Relaxed surfaces of HgCd2Te3 (Imm2)

Miller indices refer to the conventional cell with roughly a = 4.5 Å, b = 13.6 Å, c = 6.4 Å. A slab's termination, or an adsorbate's site, needn't be the most stable one. Unless it was free, the lattice is the bulk crystal's, which may come from another functional.

A (010) slab (4 Cd, 2 Hg and 6 Te atoms), relaxed in r2SCAN+rVV10 with the first 4 atoms held:
12
Lattice="4.6149 0 0 0 6.5115 0 0 0 25.9088" pbc="T T F"
Cd 0 0 11.801
Te 2.307 4.888 11.798
Te 0 1.621 14.108
Hg 2.307 3.253 14.108
Te 2.307 4.766 6.974
Hg 0 6.055 7.799
Cd 2.307 3.346 9.397
Te 0 1.698 9.549
Te 2.307 4.959 16.368
Cd 0 0.095 16.516
Cd 2.307 2.808 18.114
Te 0 1.514 18.932

A (100) slab (10 Cd, 5 Hg and 15 Te atoms), relaxed in r2SCAN+rVV10:
30
Lattice="6.5115 0 0 0 13.8352 0 0 0 23.6098" pbc="T T F"
Te 1.651 6.918 6.929
Te 1.686 2.309 6.972
Te 1.686 11.526 6.972
Hg 0.392 0 7.783
Cd 0.362 4.604 7.768
Cd 0.362 9.231 7.768
Cd 3.097 2.31 9.399
Hg 3.027 6.918 9.358
Cd 3.097 11.525 9.399
Te 4.741 0 9.524
Te 4.737 4.624 9.523
Te 4.737 9.211 9.523
Hg 6.418 0 11.805
Te 1.552 2.318 11.805
Cd 6.393 4.614 11.805
Te 1.539 6.918 11.805
Cd 6.393 9.221 11.805
Te 1.552 11.517 11.805
Te 4.741 0 14.086
Te 4.737 4.624 14.087
Te 4.737 9.211 14.087
Cd 3.097 2.31 14.21
Cd 3.097 11.525 14.21
Hg 3.027 6.918 14.252
Hg 0.392 0 15.827
Cd 0.362 4.604 15.842
Cd 0.362 9.231 15.842
Te 1.686 2.309 16.638
Te 1.686 11.526 16.638
Te 1.651 6.918 16.68

A (010) slab (4 Cd, 2 Hg and 6 Te atoms), relaxed in r2SCAN+rVV10:
12
Lattice="4.6149 0 0 0 6.5115 0 0 0 25.9172" pbc="T T F"
Te 0 1.608 6.919
Cd 2.307 2.879 7.81
Hg 0 0.134 9.282
Te 2.307 4.992 9.602
Te 0 1.705 11.709
Cd 2.307 3.333 11.922
Cd 0 0.077 13.995
Te 2.307 4.961 14.208
Te 0 1.736 16.315
Hg 2.307 3.389 16.635
Cd 0 6.135 18.107
Te 2.307 4.864 18.998

A (132) slab (10 Cd, 5 Hg and 15 Te atoms), relaxed in r2SCAN+rVV10 with the first 6 atoms held:
30
Lattice="7.9861 0 0 -0.0122 11.2955 0 0 0 23.6074" pbc="T T F"
Cd 3.994 0.004 11.803
Te 3.986 2.826 11.805
Hg 6.654 3.771 11.802
Te 6.652 6.597 11.799
Cd 1.325 7.535 11.804
Te 1.323 10.356 11.809
Te 1.232 10.419 6.944
Te 3.869 2.908 6.978
Te 6.518 6.66 6.983
Cd 3.632 0.271 7.782
Cd 6.266 4.024 7.801
Hg 0.927 7.787 7.77
Cd 2.715 3.728 9.401
Cd 5.367 7.503 9.401
Hg 0.104 11.221 9.367
Te 0.045 2.782 9.53
Te 2.692 6.564 9.534
Te 5.367 10.334 9.534
Te 0.05 2.797 14.083
Te 2.709 6.575 14.075
Te 5.347 10.325 14.075
Cd 2.725 3.743 14.204
Hg 5.432 7.471 14.247
Cd 0.034 11.257 14.206
Hg 3.598 0.285 15.821
Cd 6.28 4.035 15.823
Cd 0.958 7.798 15.83
Te 3.879 2.92 16.627
Te 1.198 10.438 16.63
Te 6.554 6.662 16.671

A (130) slab (20 Cd, 10 Hg and 30 Te atoms), relaxed in r2SCAN+rVV10:
60
Lattice="6.5115 0 0 0 19.5726 0 0 0 30.6913" pbc="T T F"
Hg 6.502 6.532 8.608
Cd 0.017 0.025 8.712
Te 1.888 1.888 8.743
Te 4.651 4.662 8.734
Te 1.855 8.388 8.739
Te 4.65 11.159 8.741
Cd 6.504 13.04 8.706
Te 1.841 14.925 8.736
Te 4.664 17.73 8.744
Cd 3.263 0.012 10.426
Hg 0.009 3.27 10.431
Cd 3.251 6.521 10.418
Cd 6.508 9.778 10.438
Hg 3.251 13.048 10.397
Cd 6.502 16.317 10.436
Te 4.912 1.603 12.089
Te 1.609 4.934 12.093
Te 4.911 8.112 12.08
Te 1.592 11.455 12.08
Te 4.907 14.646 12.081
Te 1.604 17.981 12.075
Hg 3.257 9.785 13.637
Cd 3.247 16.309 13.648
Cd 3.256 3.265 13.655
Cd 0.001 6.527 13.775
Cd 6.503 13.048 13.774
Hg 0 19.57 13.79
Te 1.638 1.675 15.349
Te 4.893 4.847 15.342
Te 1.619 8.204 15.347
Te 1.626 14.718 15.341
Te 4.875 17.891 15.344
Te 4.882 11.376 15.35
Hg 3.256 6.524 16.901
Cd 3.247 13.047 16.917
Cd 3.257 19.568 16.916
Cd 0 3.257 17.036
Cd 6.502 9.786 17.043
Hg 0.001 16.31 17.054
Te 4.865 1.588 18.599
Te 1.656 4.919 18.602
Te 4.859 8.114 18.617
Te 1.651 11.449 18.61
Te 4.848 14.64 18.611
Te 1.655 17.983 18.612
Cd 6.507 0.001 20.273
Hg 3.265 3.252 20.26
Cd 0.007 6.51 20.266
Cd 3.246 9.778 20.255
Hg 6.506 13.046 20.295
Cd 3.252 16.316 20.253
Te 5.144 4.634 21.948
Te 1.408 8.365 21.948
Te 1.396 1.86 21.957
Cd 3.273 6.496 21.98
Te 5.096 11.17 21.955
Cd 3.248 13.055 21.985
Te 1.394 14.936 21.951
Te 5.111 17.707 21.952
Hg 3.246 19.563 22.084

A (001) slab (20 Cd, 10 Hg and 30 Te atoms), relaxed in r2SCAN+rVV10 with the first 30 atoms held:
60
Lattice="9.2298 0 0 4.6149 13.8352 0 0 0 30.6612" pbc="T T F"
Te 2.307 0 12.07
Te 6.922 0 12.07
Te 2.307 4.608 12.081
Te 6.922 4.608 12.081
Te 6.922 9.227 12.081
Te 11.537 9.227 12.081
Hg 0 0 13.702
Hg 4.615 0 13.702
Cd 4.615 4.611 13.704
Cd 9.23 4.611 13.704
Cd 4.615 9.224 13.704
Cd 9.23 9.224 13.704
Te 4.615 2.31 15.336
Te 9.23 2.31 15.336
Te 4.615 6.918 15.325
Te 9.23 6.918 15.325
Te 4.615 11.525 15.336
Te 9.23 11.525 15.336
Cd 2.307 2.306 16.96
Cd 6.922 2.306 16.96
Hg 2.307 6.918 16.957
Hg 6.922 6.918 16.957
Cd 6.922 11.529 16.96
Cd 11.537 11.529 16.96
Te 2.307 0 18.581
Te 6.922 0 18.581
Te 2.307 4.608 18.592
Te 6.922 4.608 18.592
Te 6.922 9.227 18.592
Te 11.537 9.227 18.592
Hg 4.615 0 8.613
Te 9.237 2.008 8.742
Te 4.622 2.629 8.736
Cd 9.23 4.644 8.7
Te 4.615 6.552 8.73
Te 9.229 7.284 8.73
Cd 4.614 9.191 8.7
Te 9.223 11.206 8.736
Te 4.608 11.827 8.742
Cd 2.315 2.306 10.422
Cd 6.93 2.305 10.422
Hg 2.307 6.918 10.413
Hg 6.922 6.918 10.412
Cd 6.915 11.53 10.422
Cd 11.53 11.529 10.422
Cd 4.61 4.607 20.24
Cd 9.234 4.607 20.24
Cd 4.61 9.228 20.24
Cd 9.234 9.228 20.24
Hg 0 0 20.251
Hg 4.615 0 20.251
Te 4.287 2.312 21.931
Te 9.558 2.311 21.931
Te 4.934 6.918 21.924
Te 8.911 6.918 21.924
Te 4.287 11.524 21.931
Te 9.558 11.524 21.931
Cd 6.922 2.294 21.965
Cd 6.922 11.541 21.965
Hg 2.307 6.918 22.054
